Relaxed structures: P42/nmc ZrO2(001) on Pnma Sn2S3(001)

5 cells of ZrO2(001) on 2 of Sn2S3(001), with [100] along [010]; the film is strained by +4.4% and −0.4% in the plane and −0.5% along its normal. The learned potential PET-MAD placed the film on the substrate, for up to three pairs of terminations. DFT then relaxed up to 6 Å on each side of the interface, with the rest of the substrate held and the rest of the film rigid, and the same atoms of each slab alone.

The interface (70 O, 48 S, 32 Sn and 35 Zr atoms), relaxed in r2SCAN+rVV10:
185
Lattice="3.7552 0 0 0 17.9088 0 0 0 60.48" pbc="T T F"
S 2.814 7.045 6.991
S 2.814 15.999 6.991
Sn 0.939 8.735 7.705
Sn 0.939 17.689 7.705
S 0.934 4.22 8.46
S 0.934 13.174 8.46
Sn 2.815 5.845 9.198
Sn 2.815 14.8 9.198
S 2.813 1.445 9.974
S 0.938 7.45 9.999
S 2.813 10.399 9.974
S 0.938 16.405 9.999
Sn 0.938 3.029 10.724
Sn 0.938 11.983 10.724
S 2.816 4.663 11.488
S 2.816 13.617 11.488
Sn 2.816 0.169 12.368
Sn 2.816 9.124 12.368
S 0.939 1.918 12.987
S 0.939 10.872 12.987
S 0.939 6.395 14.054
S 0.939 15.349 14.054
Sn 2.816 4.647 14.673
Sn 2.816 13.601 14.673
S 2.816 0.178 15.545
S 2.816 9.132 15.545
Sn 0.939 7.49 16.314
Sn 0.939 16.444 16.314
S 0.939 3.023 16.991
S 0.939 11.977 16.991
S 2.816 5.931 17.101
S 2.816 14.886 17.101
Sn 2.816 1.464 17.778
Sn 2.816 10.419 17.778
S 0.939 8.777 18.548
S 0.939 17.731 18.548
Sn 0.939 4.308 19.42
Sn 0.939 13.262 19.42
S 2.816 2.559 20.038
S 2.816 11.514 20.038
S 2.816 7.037 21.106
S 2.816 15.991 21.106
Sn 0.939 8.785 21.724
Sn 0.939 17.739 21.724
S 0.939 4.3 22.596
S 0.939 13.254 22.596
Sn 2.816 5.942 23.366
Sn 2.816 14.896 23.366
S 2.816 1.454 24.043
S 2.816 10.409 24.043
S 0.939 7.5 24.152
S 0.939 16.455 24.152
Sn 0.939 3.013 24.83
Sn 0.939 11.967 24.83
S 2.816 4.655 25.599
S 2.816 13.609 25.599
Sn 2.816 0.169 26.471
Sn 2.816 9.124 26.471
S 0.939 1.918 27.09
S 0.939 10.872 27.09
S 0.939 6.395 28.157
S 0.939 15.349 28.157
Sn 2.816 4.647 28.776
Sn 2.816 13.601 28.776
S 2.809 0.152 29.585
S 2.806 9.122 29.702
Sn 0.933 16.444 30.397
Sn 0.929 7.486 30.459
S 0.929 2.951 31.155
S 2.806 5.922 31.228
S 0.933 11.9 31.18
S 2.814 14.877 31.171
Sn 2.805 1.374 31.817
Sn 2.808 10.367 31.964
S 0.928 17.661 32.63
S 0.922 8.763 32.763
Sn 0.952 13.503 33.512
Sn 0.941 4.261 33.722
S 2.808 2.456 34.2
S 2.828 11.809 34.265
O 0.992 14.007 35.859
O 1.014 17.624 35.897
O 0.915 3.99 36.029
O 2.091 6.745 35.962
O 0.972 9.88 35.986
Zr 2.79 10.243 36.697
Zr 2.813 17.665 36.695
Zr 2.745 3.485 36.807
Zr 0.231 6.822 36.833
Zr 2.798 13.93 36.754
O 3.107 1.609 37.54
O 3.103 15.793 37.536
O 3.135 12.12 37.572
O 3.236 8.516 37.76
O 3.239 5.157 37.866
O 1.617 3.331 38.595
O 1.685 10.369 38.584
O 1.689 13.973 38.563
O 1.736 17.635 38.57
O 1.338 6.845 38.67
Zr 2.064 1.521 39.514
Zr 2.034 8.601 39.541
Zr 2.068 12.154 39.516
Zr 2.072 15.808 39.496
Zr 2.014 5.109 39.595
O 0.155 1.477 40.414
O 0.157 12.225 40.422
O 0.162 15.815 40.396
O 0.117 5.041 40.544
O 0.129 8.663 40.509
O 2.046 3.236 41.1
O 2.059 6.849 41.095
O 2.048 10.471 41.101
O 2.057 14.04 41.097
O 2.054 17.591 41.099
Zr 0.173 3.272 42.058
Zr 0.173 6.854 42.058
Zr 0.173 10.436 42.058
Zr 0.173 14.017 42.058
Zr 0.173 17.599 42.058
O 0.173 1.481 43.102
O 0.173 5.063 43.102
O 0.173 8.645 43.102
O 0.173 12.227 43.102
O 0.173 15.808 43.102
O 2.051 3.273 43.638
O 2.051 6.854 43.638
O 2.051 10.436 43.638
O 2.051 14.018 43.638
O 2.051 17.6 43.638
Zr 2.05 1.482 44.684
Zr 2.05 5.063 44.684
Zr 2.05 8.645 44.684
Zr 2.05 12.227 44.684
Zr 2.05 15.809 44.684
O 0.172 1.481 45.675
O 0.172 5.063 45.675
O 0.172 8.645 45.675
O 0.172 12.227 45.675
O 0.172 15.808 45.675
O 2.05 3.272 46.24
O 2.05 6.854 46.24
O 2.05 10.436 46.24
O 2.05 14.018 46.24
O 2.05 17.599 46.24
Zr 0.173 3.272 47.233
Zr 0.173 6.854 47.233
Zr 0.173 10.436 47.233
Zr 0.173 14.017 47.233
Zr 0.173 17.599 47.233
O 3.525 1.482 48.201
O 3.525 5.064 48.201
O 3.525 8.646 48.201
O 3.525 12.228 48.201
O 3.525 15.81 48.201
O 1.322 3.273 49.068
O 1.322 6.855 49.068
O 1.322 10.436 49.068
O 1.322 14.018 49.068
O 1.322 17.6 49.068
Zr 0.932 1.483 50.032
Zr 0.932 5.064 50.032
Zr 0.932 8.646 50.032
Zr 0.932 12.228 50.032
Zr 0.932 15.81 50.032
O 2.849 1.476 50.893
O 2.849 5.058 50.893
O 2.849 8.639 50.893
O 2.849 12.221 50.893
O 2.849 15.803 50.893
O 0.954 3.276 51.71
O 0.954 6.858 51.71
O 0.954 10.439 51.71
O 0.954 14.021 51.71
O 0.954 17.603 51.71
Zr 2.83 3.291 52.557
Zr 2.83 6.873 52.557
Zr 2.83 10.455 52.557
Zr 2.83 14.037 52.557
Zr 2.83 17.619 52.557
O 2.826 1.496 53.508
O 2.826 5.078 53.508
O 2.826 8.66 53.508
O 2.826 12.242 53.508
O 2.826 15.824 53.508

The strained slab of P42/nmc ZrO2(001) alone (70 O and 35 Zr atoms), relaxed in r2SCAN+rVV10:
105
Lattice="3.7552 0 0 0 17.9088 0 0 0 30.72" pbc="T T F"
O 0.916 3.493 6.589
O 1.935 6.831 6.647
O 0.923 10.184 6.588
O 0.956 13.964 6.551
O 0.951 17.618 6.55
Zr 2.732 3.402 7.411
Zr 2.739 10.272 7.411
Zr 2.746 13.965 7.377
Zr 2.742 17.616 7.376
Zr 0.131 6.833 7.514
O 3.05 1.546 8.199
O 3.055 12.127 8.202
O 3.073 15.791 8.234
O 3.243 5.113 8.428
O 3.244 8.557 8.423
O 1.651 3.318 9.267
O 1.348 6.836 9.323
O 1.654 10.354 9.267
O 1.676 13.973 9.255
O 1.675 17.608 9.254
Zr 2.047 1.502 10.18
Zr 2.015 5.083 10.233
Zr 2.015 8.587 10.231
Zr 2.048 12.17 10.18
Zr 2.052 15.79 10.181
O 0.141 1.475 11.084
O 0.142 12.202 11.085
O 0.145 15.793 11.091
O 0.117 5.036 11.178
O 0.117 8.639 11.176
O 2.037 3.239 11.774
O 2.049 6.837 11.766
O 2.037 10.437 11.774
O 2.045 14.001 11.773
O 2.045 17.584 11.773
Zr 0.163 3.253 12.729
Zr 0.163 6.835 12.729
Zr 0.163 10.417 12.729
Zr 0.163 13.998 12.729
Zr 0.163 17.58 12.729
O 0.164 1.462 13.774
O 0.164 5.044 13.774
O 0.164 8.626 13.774
O 0.164 12.207 13.774
O 0.164 15.789 13.774
O 2.041 3.253 14.309
O 2.041 6.835 14.309
O 2.041 10.417 14.309
O 2.041 13.999 14.309
O 2.041 17.581 14.309
Zr 2.04 1.462 15.355
Zr 2.04 5.044 15.355
Zr 2.04 8.626 15.355
Zr 2.04 12.208 15.355
Zr 2.04 15.789 15.355
O 0.163 1.462 16.346
O 0.163 5.044 16.346
O 0.163 8.626 16.346
O 0.163 12.207 16.346
O 0.163 15.789 16.346
O 2.041 3.253 16.911
O 2.041 6.835 16.911
O 2.041 10.417 16.911
O 2.041 13.998 16.911
O 2.041 17.58 16.911
Zr 0.163 3.253 17.904
Zr 0.163 6.835 17.904
Zr 0.163 10.417 17.904
Zr 0.163 13.998 17.904
Zr 0.163 17.58 17.904
O 3.515 1.463 18.872
O 3.515 5.045 18.872
O 3.515 8.627 18.872
O 3.515 12.209 18.872
O 3.515 15.79 18.872
O 1.312 3.254 19.74
O 1.312 6.835 19.74
O 1.312 10.417 19.74
O 1.312 13.999 19.74
O 1.312 17.581 19.74
Zr 0.923 1.463 20.704
Zr 0.923 5.045 20.704
Zr 0.923 8.627 20.704
Zr 0.923 12.209 20.704
Zr 0.923 15.79 20.704
O 2.839 1.457 21.564
O 2.839 5.038 21.564
O 2.839 8.62 21.564
O 2.839 12.202 21.564
O 2.839 15.784 21.564
O 0.944 3.257 22.382
O 0.944 6.838 22.382
O 0.944 10.42 22.382
O 0.944 14.002 22.382
O 0.944 17.584 22.382
Zr 2.821 3.272 23.228
Zr 2.821 6.854 23.228
Zr 2.821 10.436 23.228
Zr 2.821 14.018 23.228
Zr 2.821 17.599 23.228
O 2.816 1.477 24.179
O 2.816 5.059 24.179
O 2.816 8.641 24.179
O 2.816 12.223 24.179
O 2.816 15.804 24.179
